Relaxed surfaces of Ir (Fm-3m)

Miller indices refer to the conventional cell with roughly a = 3.8 Å. A slab's termination, or an adsorbate's site, needn't be the most stable one. Unless it was free, the lattice is the bulk crystal's, which may come from another functional.

A (111) slab (Ir4), relaxed in RPBE:
4
Lattice="2.7479 0 0 -1.374 2.3798 0 0 0 21.051" pbc="T T F"
Ir 0 0 7.217
Ir 0 1.587 9.419
Ir 1.374 0.793 11.632
Ir 0 0 13.834

A (111) slab with H added as an adsorbate (HIr28), relaxed in RPBE with the first 14 atoms held:
29
Lattice="-1.374 7.1393 0 -6.8698 2.3798 0 0 0 21.051" pbc="T T F"
Ir 0 0 5.967
Ir -4.122 2.38 5.967
Ir -1.374 2.38 5.967
Ir -5.496 4.76 5.967
Ir -2.748 4.76 5.967
Ir -6.87 7.139 5.967
Ir -4.122 7.139 5.967
Ir -2.748 1.587 8.169
Ir -6.87 3.966 8.169
Ir -4.122 3.966 8.169
Ir -1.374 3.966 8.169
Ir -5.496 6.346 8.169
Ir -2.748 6.346 8.169
Ir -6.87 8.726 8.169
Ir -1.364 0.792 10.387
Ir -5.502 3.165 10.387
Ir -2.748 3.173 10.393
Ir -6.87 5.554 10.383
Ir -4.123 5.552 10.383
Ir -1.378 5.562 10.387
Ir -5.495 7.932 10.383
Ir -4.111 2.376 12.58
Ir -1.376 2.391 12.58
Ir -5.494 4.768 12.578
Ir -2.756 4.752 12.58
Ir -6.863 7.134 12.578
Ir -4.13 7.136 12.578
Ir 0 0 12.667
H 0 0 14.264

A (111) slab with H added as an adsorbate (HIr28), relaxed in RPBE with the first 14 atoms held:
29
Lattice="-1.374 7.1393 0 -6.8698 2.3798 0 0 0 21.051" pbc="T T F"
Ir 0 0 5.967
Ir -4.122 2.38 5.967
Ir -1.374 2.38 5.967
Ir -5.496 4.76 5.967
Ir -2.748 4.76 5.967
Ir -6.87 7.139 5.967
Ir -4.122 7.139 5.967
Ir -2.748 1.587 8.169
Ir -6.87 3.966 8.169
Ir -4.122 3.966 8.169
Ir -1.374 3.966 8.169
Ir -5.496 6.346 8.169
Ir -2.748 6.346 8.169
Ir -6.87 8.726 8.169
Ir -1.37 0.79 10.379
Ir -5.495 3.17 10.382
Ir -2.752 3.17 10.379
Ir -6.87 5.557 10.379
Ir -4.122 5.552 10.377
Ir -1.373 5.554 10.382
Ir -5.499 7.932 10.382
Ir -0.028 0.018 12.603
Ir -4.092 2.395 12.603
Ir -1.374 2.379 12.575
Ir -5.494 4.779 12.579
Ir -2.767 4.75 12.579
Ir -6.872 7.106 12.604
Ir -4.105 7.127 12.579
H -6.869 8.725 13.604

A (111) slab with H added as an adsorbate (HIr28), relaxed in RPBE with the first 14 atoms held:
29
Lattice="-1.374 7.1393 0 -6.8698 2.3798 0 0 0 21.051" pbc="T T F"
Ir 0 0 5.967
Ir -4.122 2.38 5.967
Ir -1.374 2.38 5.967
Ir -5.496 4.76 5.967
Ir -2.748 4.76 5.967
Ir -6.87 7.139 5.967
Ir -4.122 7.139 5.967
Ir -2.748 1.587 8.169
Ir -6.87 3.966 8.169
Ir -4.122 3.966 8.169
Ir -1.374 3.966 8.169
Ir -5.496 6.346 8.169
Ir -2.748 6.346 8.169
Ir -6.87 8.726 8.169
Ir -1.374 0.793 10.377
Ir -5.499 3.171 10.379
Ir -2.745 3.172 10.379
Ir -6.871 5.549 10.378
Ir -4.122 5.556 10.379
Ir -1.377 5.555 10.378
Ir -5.492 7.934 10.378
Ir -4.139 2.388 12.576
Ir -1.373 2.408 12.608
Ir -2.746 4.741 12.576
Ir -5.48 4.77 12.576
Ir -6.87 7.139 12.577
Ir -4.147 7.126 12.608
Ir -8.219 9.505 12.608
H -1.374 0.793 13.605

A (111) slab with O added as an adsorbate (Ir28O), relaxed in RPBE with the first 14 atoms held:
29
Lattice="-1.374 7.1393 0 -6.8698 2.3798 0 0 0 21.051" pbc="T T F"
Ir 0 0 5.967
Ir -4.122 2.38 5.967
Ir -1.374 2.38 5.967
Ir -5.496 4.76 5.967
Ir -2.748 4.76 5.967
Ir -6.87 7.139 5.967
Ir -4.122 7.139 5.967
Ir -2.748 1.587 8.169
Ir -6.87 3.966 8.169
Ir -4.122 3.966 8.169
Ir -1.374 3.966 8.169
Ir -5.496 6.346 8.169
Ir -2.748 6.346 8.169
Ir -6.87 8.726 8.169
Ir -1.375 0.792 10.369
Ir -5.477 3.168 10.395
Ir -2.746 3.173 10.369
Ir -6.884 5.539 10.395
Ir -4.126 5.572 10.395
Ir -1.374 5.553 10.369
Ir -5.497 7.934 10.369
Ir -4.141 2.391 12.643
Ir -1.355 2.391 12.643
Ir -5.496 4.76 12.565
Ir -2.754 4.827 12.577
Ir -6.925 7.1 12.577
Ir -4.122 7.117 12.643
Ir -8.182 9.49 12.577
O -2.748 1.587 13.941

A (111) slab with O added as an adsorbate (Ir28O), relaxed in RPBE with the first 14 atoms held:
29
Lattice="-1.374 7.1393 0 -6.8698 2.3798 0 0 0 21.051" pbc="T T F"
Ir 0 0 5.967
Ir -4.122 2.38 5.967
Ir -1.374 2.38 5.967
Ir -5.496 4.76 5.967
Ir -2.748 4.76 5.967
Ir -6.87 7.139 5.967
Ir -4.122 7.139 5.967
Ir -2.748 1.587 8.169
Ir -6.87 3.966 8.169
Ir -4.122 3.966 8.169
Ir -1.374 3.966 8.169
Ir -5.496 6.346 8.169
Ir -2.748 6.346 8.169
Ir -6.87 8.726 8.169
Ir -5.495 3.173 10.332
Ir -1.366 0.789 10.383
Ir -2.754 3.168 10.377
Ir -6.862 5.55 10.377
Ir -4.129 5.549 10.383
Ir -1.375 5.561 10.377
Ir -5.495 7.941 10.383
Ir -4.1 2.372 12.646
Ir -1.421 2.397 12.571
Ir -5.498 4.782 12.646
Ir -2.708 4.792 12.571
Ir -6.86 7.089 12.571
Ir -4.121 7.139 12.575
Ir -1.39 7.124 12.646
O -5.495 3.173 13.938
